Relaxed surfaces of TeSe3Zn4 (I-42m)

Miller indices refer to the conventional cell with roughly a = 5.8 Å, c = 11.5 Å. A slab's termination, or an adsorbate's site, needn't be the most stable one. Unless it was free, the lattice is the bulk crystal's, which may come from another functional.

A (001) slab (9 Se, 3 Te and 12 Zn atoms), relaxed in r2SCAN+rVV10 with the first 14 atoms held:
24
Lattice="5.7536 0 0 0 5.7536 0 0 0 31.495" pbc="T T F"
Se 0 0 11.386
Te 2.877 2.877 11.386
Zn 1.371 1.371 12.875
Zn 4.383 4.383 12.875
Se 2.877 0 14.258
Se 0 2.877 14.258
Zn 4.248 1.506 15.641
Zn 1.506 4.248 15.641
Te 0 0 17.131
Se 2.877 2.877 17.131
Zn 1.506 1.506 18.62
Zn 4.248 4.248 18.62
Se 2.877 0 20.003
Se 0 2.877 20.003
Zn 1.498 1.498 8.328
Se 5.597 3.018 8.431
Se 3.018 5.597 8.431
Zn 4.374 1.369 9.87
Zn 1.369 4.374 9.87
Zn 4.348 1.402 21.408
Zn 1.402 4.348 21.408
Se 5.554 5.554 22.848
Zn 1.378 1.378 23.094
Te 3.087 3.087 23.066
